Relaxed structures: I-42m Ag2ZnSnS4(001) on Pnma Sb2S3(100)

3 cells of Ag2ZnSnS4(001) on 2 of Sb2S3(100), with [1-10] along [010]; the film is strained by −0.4% and −3.0% in the plane and +2.0% along its normal. The learned potential PET-MAD placed the film on the substrate, for up to three pairs of terminations. DFT then relaxed up to 6 Å on each side of the interface, with the rest of the substrate held and the rest of the film rigid, and the same atoms of each slab alone.

The interface (24 Ag, 96 S, 32 Sb, 12 Sn and 12 Zn atoms), relaxed in r2SCAN+rVV10:
176
Lattice="-7.6777 0 0 -3.8389 -11.2201 0 0 0 60.48" pbc="T T F"
S -10.566 -9.139 6.971
S -6.727 -9.139 6.971
Sb -8.645 -10.792 7.661
Sb -4.806 -10.792 7.661
S -8.645 -6.275 7.712
S -4.806 -6.275 7.712
S -6.722 -1.448 8.788
S -2.883 -1.448 8.788
Sb -6.726 -7.391 8.899
Sb -2.887 -7.391 8.899
Sb -8.642 -3.622 9.648
Sb -4.803 -3.622 9.648
S -8.642 -9.914 9.931
S -4.803 -9.914 9.931
S -6.724 -4.971 10.683
S -2.885 -4.971 10.683
Sb -6.729 -0.419 11.024
Sb -2.89 -0.419 11.024
S -4.805 -2.197 11.699
S -0.966 -2.197 11.699
S -6.718 -7.751 12.701
S -2.879 -7.751 12.701
Sb -8.637 -5.997 13.354
Sb -4.799 -5.997 13.354
S -8.637 -10.539 13.625
S -4.799 -10.539 13.625
S -6.718 -4.241 14.474
S -2.879 -4.241 14.474
Sb -10.557 -9.272 14.719
Sb -6.718 -9.272 14.719
Sb -4.799 -1.948 15.375
Sb -0.96 -1.948 15.375
S -8.637 -6.979 15.619
S -4.799 -6.979 15.619
S -6.718 -0.681 16.468
S -2.879 -0.681 16.468
Sb -6.718 -5.224 16.74
Sb -2.879 -5.224 16.74
S -8.637 -3.47 17.392
S -4.799 -3.47 17.392
S -10.557 -9.08 18.423
S -6.718 -9.08 18.423
Sb -8.637 -10.834 19.075
Sb -4.799 -10.834 19.075
S -8.637 -6.291 19.347
S -4.799 -6.291 19.347
S -6.718 -1.369 20.196
S -2.879 -1.369 20.196
Sb -6.718 -7.558 20.44
Sb -2.879 -7.558 20.44
Sb -8.637 -3.662 21.096
Sb -4.799 -3.662 21.096
S -8.637 -9.851 21.341
S -4.799 -9.851 21.341
S -6.718 -4.929 22.19
S -2.879 -4.929 22.19
Sb -6.718 -0.387 22.461
Sb -2.879 -0.387 22.461
S -4.799 -2.14 23.114
S -0.96 -2.14 23.114
S -6.708 -7.809 24.112
S -2.874 -7.817 24.125
Sb -8.628 -5.998 24.776
Sb -4.781 -6.02 24.765
S -8.627 -10.593 25.131
S -4.795 -10.602 25.14
S -6.714 -4.302 25.848
S -2.868 -4.309 25.91
Sb -10.549 -9.272 26.157
Sb -6.71 -9.238 26.151
Sb -4.811 -1.885 26.939
S -8.625 -7.052 27.007
S -4.796 -7.054 27.006
Sb -0.941 -1.885 26.957
Sb -6.711 -5.303 28.12
S -2.883 -0.711 28.119
Sb -2.874 -5.272 28.191
S -6.712 -0.651 28.152
S -8.621 -3.605 28.813
S -4.797 -3.599 28.793
Ag -10.595 -10.532 30.313
Ag -2.949 -1.661 30.469
Ag -6.76 -5.872 31.037
S -8.534 -9.654 31.447
S -4.957 -9.588 31.46
S -9.035 -5.802 31.488
S -4.488 -5.841 31.504
S -0.808 -2.056 31.606
S -5.082 -1.971 31.624
Sn -8.784 -7.776 32.938
Zn -4.848 -7.754 32.891
Zn -8.679 -3.935 32.945
Sn -4.797 -3.907 33.01
Zn -4.844 -0.157 33.023
Sn -1.011 -0.171 33.065
S -6.762 -7.675 34.289
S -3.04 -7.708 34.382
S -6.801 -3.998 34.371
S -2.829 -3.934 34.405
S -6.704 -0.174 34.448
S -2.995 -0.2 34.438
Ag -10.605 -9.558 36.117
Ag -6.77 -9.552 36.102
Ag -6.766 -5.818 36.117
Ag -2.931 -5.812 36.102
Ag -6.77 -2.072 36.102
Ag -2.928 -2.078 36.117
S -4.858 -9.609 37.749
S -8.683 -9.505 37.75
S -8.697 -5.869 37.749
S -4.845 -5.765 37.75
S -4.858 -2.129 37.749
S -1.006 -2.025 37.75
Zn -8.693 -7.687 39.189
Sn -4.856 -7.687 39.202
Sn -8.695 -3.947 39.202
Zn -4.854 -3.947 39.189
Sn -4.856 -0.207 39.202
Zn -1.015 -0.207 39.189
S -6.833 -7.691 40.601
S -2.876 -7.677 40.597
S -2.994 -3.95 40.601
S -6.715 -3.937 40.597
S -6.833 -0.21 40.601
S -2.876 -0.197 40.597
Ag -10.609 -9.552 42.299
Ag -6.766 -9.558 42.314
Ag -6.77 -5.812 42.299
Ag -2.928 -5.818 42.314
Ag -6.766 -2.078 42.314
Ag -2.931 -2.072 42.299
S -8.697 -9.609 43.947
S -4.845 -9.505 43.947
S -4.858 -5.869 43.947
S -8.683 -5.765 43.947
S -1.019 -2.129 43.947
S -4.845 -2.025 43.947
Sn -8.695 -7.687 45.399
Zn -4.854 -7.687 45.386
Zn -8.693 -3.947 45.386
Sn -4.856 -3.947 45.399
Zn -4.854 -0.207 45.386
Sn -1.017 -0.207 45.399
S -6.715 -7.677 46.795
S -2.994 -7.691 46.798
S -6.833 -3.95 46.798
S -2.876 -3.937 46.795
S -6.715 -0.197 46.795
S -2.994 -0.21 46.798
Ag -10.605 -9.558 48.511
Ag -6.77 -9.552 48.496
Ag -6.766 -5.818 48.511
Ag -2.931 -5.812 48.496
Ag -6.77 -2.072 48.496
Ag -2.928 -2.078 48.511
S -4.879 -9.616 50.142
S -8.66 -9.464 50.143
S -8.718 -5.876 50.142
S -4.821 -5.724 50.143
S -4.879 -2.136 50.142
S -0.982 -1.984 50.143
Zn -8.693 -7.671 51.64
Sn -4.856 -7.671 51.567
Sn -8.694 -3.931 51.567
Zn -4.854 -3.93 51.64
Sn -4.856 -0.191 51.567
Zn -1.015 -0.19 51.64
S -10.632 -11.042 53.022
S -2.917 -8.028 53.021
S -6.793 -7.302 53.022
S -6.756 -4.288 53.021
S -2.954 -3.562 53.022
S -2.917 -0.548 53.021
Ag -6.781 -9.535 53.51
Ag -2.943 -5.795 53.51
Ag -6.781 -2.055 53.51

The strained slab of I-42m Ag2ZnSnS4(001) alone (24 Ag, 48 S, 12 Sn and 12 Zn atoms), relaxed in r2SCAN+rVV10:
96
Lattice="-7.6777 0 0 -3.8389 -11.2201 0 0 0 35.84" pbc="T T F"
Ag -10.613 -9.571 6.674
Ag -6.773 -5.83 6.674
Ag -2.934 -2.09 6.673
S -8.345 -9.595 7.136
S -5.203 -9.546 7.136
S -4.505 -5.854 7.136
S -9.041 -5.806 7.136
S -8.344 -2.114 7.136
S -5.203 -2.066 7.136
Sn -8.693 -7.7 8.629
Zn -4.852 -7.7 8.564
Zn -8.691 -3.96 8.564
Sn -4.854 -3.96 8.629
Zn -4.853 -0.22 8.564
Sn -1.016 -0.22 8.629
S -6.706 -7.672 10.018
S -3.001 -7.727 10.02
S -6.839 -3.987 10.02
S -2.867 -3.932 10.018
S -6.707 -0.192 10.018
S -3.001 -0.246 10.02
Ag -10.606 -9.571 11.74
Ag -6.771 -9.566 11.724
Ag -6.767 -5.831 11.74
Ag -2.932 -5.826 11.724
Ag -6.771 -2.086 11.724
Ag -2.929 -2.091 11.74
S -4.859 -9.623 13.372
S -8.684 -9.518 13.372
S -8.698 -5.882 13.372
S -4.845 -5.778 13.372
S -4.859 -2.142 13.372
S -1.007 -2.038 13.372
Zn -8.693 -7.7 14.811
Sn -4.857 -7.7 14.825
Sn -8.696 -3.96 14.825
Zn -4.854 -3.96 14.811
Sn -4.857 -0.22 14.825
Zn -1.016 -0.22 14.811
S -6.834 -7.704 16.223
S -2.877 -7.691 16.22
S -6.716 -3.951 16.22
S -2.995 -3.964 16.223
S -6.834 -0.224 16.223
S -2.877 -0.211 16.22
Ag -10.61 -9.566 17.921
Ag -6.767 -9.571 17.937
Ag -6.771 -5.826 17.921
Ag -2.929 -5.831 17.937
Ag -6.767 -2.091 17.937
Ag -2.932 -2.086 17.921
S -8.698 -9.623 19.569
S -4.845 -9.518 19.569
S -4.859 -5.882 19.569
S -8.684 -5.778 19.569
S -1.02 -2.142 19.569
S -4.845 -2.038 19.569
Sn -8.696 -7.7 21.022
Zn -4.854 -7.7 21.008
Zn -8.693 -3.96 21.008
Sn -4.857 -3.96 21.022
Zn -4.854 -0.22 21.008
Sn -1.018 -0.22 21.022
S -6.716 -7.691 22.417
S -2.995 -7.704 22.42
S -6.834 -3.964 22.42
S -2.877 -3.951 22.417
S -6.716 -0.211 22.417
S -2.995 -0.224 22.42
Ag -10.606 -9.571 24.134
Ag -6.771 -9.566 24.118
Ag -6.767 -5.831 24.134
Ag -2.932 -5.826 24.118
Ag -6.771 -2.086 24.118
Ag -2.929 -2.091 24.134
S -4.88 -9.63 25.765
S -8.661 -9.477 25.765
S -8.719 -5.89 25.765
S -4.822 -5.737 25.765
S -4.88 -2.15 25.765
S -0.983 -1.997 25.765
Sn -4.856 -7.684 27.19
Sn -8.695 -3.944 27.19
Sn -4.856 -0.204 27.19
Zn -8.694 -7.684 27.262
Zn -4.855 -3.944 27.262
Zn -1.016 -0.204 27.262
S -10.632 -11.055 28.645
S -2.918 -8.041 28.644
S -6.794 -7.315 28.645
S -6.756 -4.301 28.644
S -2.955 -3.575 28.645
S -2.917 -0.561 28.644
Ag -6.782 -9.549 29.132
Ag -2.943 -5.809 29.132
Ag -6.782 -2.069 29.132
